Relaxed surfaces of NHfTiZn (P63mc)

Miller indices refer to the conventional cell with roughly a = 3.1 Å, c = 13.6 Å. A slab's termination, or an adsorbate's site, needn't be the most stable one. Unless it was free, the lattice is the bulk crystal's, which may come from another functional.

A (0001) slab with F added as an adsorbate (FHf8N8Ti8Zn8), relaxed in r2SCAN with the first 16 atoms held:
33
Lattice="6.2468 0 0 -3.1234 5.4099 0 0 0 26.297" pbc="T T F"
Zn 1.562 0.902 6.335
Zn 4.685 0.902 6.335
Zn 0 3.607 6.335
Zn 3.123 3.607 6.335
Ti 0 1.803 8.376
Ti 3.123 1.803 8.376
Ti -1.562 4.508 8.376
Ti 1.562 4.508 8.376
N 0 0 9.478
N 3.123 0 9.478
N -1.562 2.705 9.478
N 1.562 2.705 9.478
Hf 1.562 0.902 10.764
Hf 4.685 0.902 10.764
Hf 0 3.607 10.764
Hf 3.123 3.607 10.764
Zn -0.004 1.806 13.047
Zn 3.128 1.806 13.047
Zn -1.562 4.503 13.047
Zn 1.562 4.508 13.032
Ti 1.562 0.902 15.21
Ti 4.685 0.906 15.208
Ti -0.004 3.604 15.208
Ti 3.127 3.604 15.208
N -1.562 2.705 16.242
N 0.022 0.013 16.279
N 3.101 0.013 16.279
N 1.562 2.679 16.279
Hf 1.562 4.508 17.52
Hf -0.033 1.822 17.588
Hf 3.156 1.822 17.588
Hf -1.562 4.47 17.588
F 1.562 0.902 18.846

A (0001) slab with F added as an adsorbate (FHf8N8Ti8Zn8), relaxed in r2SCAN with the first 16 atoms held:
33
Lattice="6.2468 0 0 -3.1234 5.4099 0 0 0 26.297" pbc="T T F"
Zn 1.562 0.902 6.335
Zn 4.685 0.902 6.335
Zn 0 3.607 6.335
Zn 3.123 3.607 6.335
Ti 0 1.803 8.376
Ti 3.123 1.803 8.376
Ti -1.562 4.508 8.376
Ti 1.562 4.508 8.376
N 0 0 9.478
N 3.123 0 9.478
N -1.562 2.705 9.478
N 1.562 2.705 9.478
Hf 1.562 0.902 10.764
Hf 4.685 0.902 10.764
Hf 0 3.607 10.764
Hf 3.123 3.607 10.764
Zn 0 1.783 13.043
Zn 3.123 1.803 13.036
Zn -1.579 4.518 13.043
Zn 1.579 4.518 13.043
Ti 1.56 0.901 15.211
Ti 4.687 0.901 15.211
Ti 0 3.607 15.208
Ti 3.123 3.609 15.211
N 0 0 16.246
N -1.543 2.716 16.243
N 1.543 2.716 16.243
N 0 5.388 16.243
Hf 3.123 1.803 17.522
Hf 0 1.805 17.607
Hf -1.56 4.507 17.607
Hf 1.56 4.507 17.607
F 0 0 18.92
